Relaxed crystal structures

Re3S2Br5 (I-4), relaxed in PBE:
{"group": "I-4", "cell": {"a": 9.602, "c": 16.68}, "sites": [["Re", "4e", 0, 0, 0.1109], ["Re", "8g", 0.1715, 0.0879, 0.0002], ["S", "8g", 0.0765, 0.2391, 0.1022], ["Br", "8g", 0.2575, 0.916, 0.1099], ["Br", "4e", 0, 0, 0.2612], ["Br", "8g", 0.4029, 0.2089, 0.0013]]}

Re3S2I2Br3 (C2/m), relaxed in PBE:
{"group": "C2/m", "cell": {"a": 9.854, "b": 18.662, "c": 9.939, "beta": 84.78}, "sites": [["Re", "4g", 0, 0.0993, 0], ["Re", "4i", 0.1648, 0, 0.0814], ["Re", "4i", 0.909, 0, 0.1747], ["S", "8j", 0.0656, 0.0896, 0.2276], ["I", "8j", 0.2707, 0.1067, 0.9021], ["Br", "4g", 0, 0.2359, 0], ["Br", "4i", 0.3805, 0, 0.2008], ["Br", "4i", 0.7938, 0, 0.4099]]}

Pt2SBr2 (P6222), relaxed in PBE:
{"group": "P6_222", "cell": {"a": 7.31, "c": 9.019}, "sites": [["Pt", "6g", 0.2389, 0, 0], ["S", "3b", 0, 0, 0.5], ["Br", "6f", 0.5, 0, 0.1833]]}

Pt2SBr2 (I-4m2), no spin, relaxed in PBE:
{"group": "I-4m2", "cell": {"a": 3.572, "c": 20.736}, "sites": [["S", "2a", 0, 0, 0], ["Pt", "4f", 0, 0.5, 0.0699], ["Br", "4e", 0, 0, 0.1547]]}

Re3S2I2Br3 (I4), relaxed in PBE:
{"group": "I4", "cell": {"a": 9.668, "c": 15.687}, "sites": [["Re", "2a", 0, 0, 0.111], ["Re", "2a", 0, 0, 0.8729], ["Re", "8c", 0.1738, 0.086, -0.0039], ["S", "8c", 0.0793, 0.2346, 0.1015], ["I", "8c", 0.0927, 0.2718, 0.8679], ["Br", "8c", 0.405, 0.2029, 0.0084], ["Br", "2a", 0, 0, 0.2724], ["Br", "2a", 0, 0, 0.7121]]}

Re3S2Br2Cl3 (C2/m), relaxed in PBE:
{"group": "C2/m", "cell": {"a": 9.562, "b": 17.826, "c": 9.476, "beta": 87.29}, "sites": [["Re", "4g", 0, 0.1035, 0], ["Re", "4i", 0.1702, 0, 0.0885], ["Re", "4i", 0.9101, 0, 0.1791], ["S", "8j", 0.0722, 0.0933, 0.2405], ["Br", "8j", 0.2594, 0.1069, 0.9099], ["Cl", "4g", 0, 0.2361, 0], ["Cl", "4i", 0.3863, 0, 0.1944], ["Cl", "4i", 0.7909, 0, 0.3994]]}
